Relaxed surfaces of AgInHg2S4 (I-42m)

Miller indices refer to the conventional cell with roughly a = 5.9 Å, c = 11.6 Å. A slab's termination, or an adsorbate's site, needn't be the most stable one. Unless it was free, the lattice is the bulk crystal's, which may come from another functional.

A (001) slab (3 Ag, 6 Hg, 3 In and 12 S atoms), relaxed in r2SCAN+rVV10:
24
Lattice="5.8793 0 0 0 5.8793 0 0 0 31.6971" pbc="T T F"
Hg 0 2.94 8.427
S 4.143 1.39 8.583
S 1.736 4.49 8.583
Ag 0 0 9.904
In 2.94 2.94 10.133
S 1.445 1.487 11.473
S 4.435 4.393 11.473
Hg 2.94 0 12.915
Hg 0 2.94 13.014
S 4.419 1.431 14.452
S 1.46 4.448 14.452
In 0 0 15.849
Ag 2.94 2.94 15.849
S 1.46 1.431 17.245
S 4.419 4.448 17.245
Hg 0 2.94 18.683
Hg 2.94 0 18.782
S 4.435 1.487 20.224
S 1.445 4.393 20.224
In 2.94 2.94 21.565
Ag 0 0 21.793
S 1.736 1.39 23.114
S 4.143 4.49 23.114
Hg 0 2.94 23.27

A (001) slab (3 Ag, 6 Hg, 3 In and 12 S atoms), relaxed in r2SCAN+rVV10 with the first 12 atoms held:
24
Lattice="5.8793 0 0 0 5.8793 0 0 0 30.3008" pbc="T T F"
S 4.435 1.444 11.569
S 1.444 4.435 11.569
In 0 0 12.966
Ag 2.94 2.94 12.966
S 1.444 1.444 14.362
S 4.435 4.435 14.362
Hg 2.94 0 15.849
Hg 0 2.94 15.849
S 4.384 1.495 17.335
S 1.495 4.384 17.335
Ag 0 0 18.731
In 2.94 2.94 18.731
In 2.94 2.94 6.585
Ag 0 0 8.293
S 1.646 1.646 8.556
S 4.233 4.233 8.556
Hg 2.94 0 10.067
Hg 0 2.94 10.067
S 1.52 1.52 20.131
S 4.359 4.359 20.131
Hg 2.94 0 21.663
Hg 0 2.94 21.663
S 5.14 0.739 22.988
S 0.739 5.14 22.988

A (101) slab (6 Ag, 12 Hg, 6 In and 24 S atoms), relaxed in r2SCAN+rVV10:
48
Lattice="5.8793 0 0 0 12.9437 0 0 0 30.1134" pbc="T T F"
S 1.211 4.484 7.718
S 4.214 10.793 7.787
Ag 0.021 12.37 8.235
Hg 2.915 3.591 9.009
S 1.777 0.731 9.12
S 4.331 6.966 9.051
Hg 5.569 9.141 9.113
In 0.068 5.221 9.727
In 2.953 11.597 9.756
S 4.638 3.218 10.582
S 1.61 9.646 10.559
Hg 0.099 0.918 10.987
Hg 3.075 7.507 11.159
S 1.409 5.714 11.764
S 4.345 12.136 11.767
Ag 2.938 3.771 12.396
Ag 0.039 10.263 12.451
S 1.381 1.879 13.063
S 4.392 8.36 13.167
Hg 2.934 0.026 13.773
Hg 5.853 6.357 13.779
S 4.412 4.35 14.397
S 1.535 10.874 14.404
In 5.87 2.453 15.034
In 2.93 8.951 15.079
S 4.474 0.53 15.71
S 1.473 7.054 15.717
Hg 2.914 5.046 16.334
Hg 5.873 11.378 16.341
S 1.453 3.044 16.947
S 4.321 9.525 17.05
Ag 2.979 1.141 17.662
Ag 5.877 7.633 17.718
S 4.349 5.69 18.349
S 1.405 12.211 18.346
Hg 0.136 3.897 18.955
Hg 3.039 10.486 19.127
S 1.699 8.186 19.531
S 4.55 1.758 19.554
In 3.008 6.183 20.386
In 0.014 12.751 20.357
Hg 2.629 2.263 21
S 4.716 10.673 20.994
S 1.391 4.438 21.062
Hg 5.854 7.813 21.104
Ag 2.96 11.977 21.878
S 1.274 0.611 22.326
S 4.15 6.92 22.396
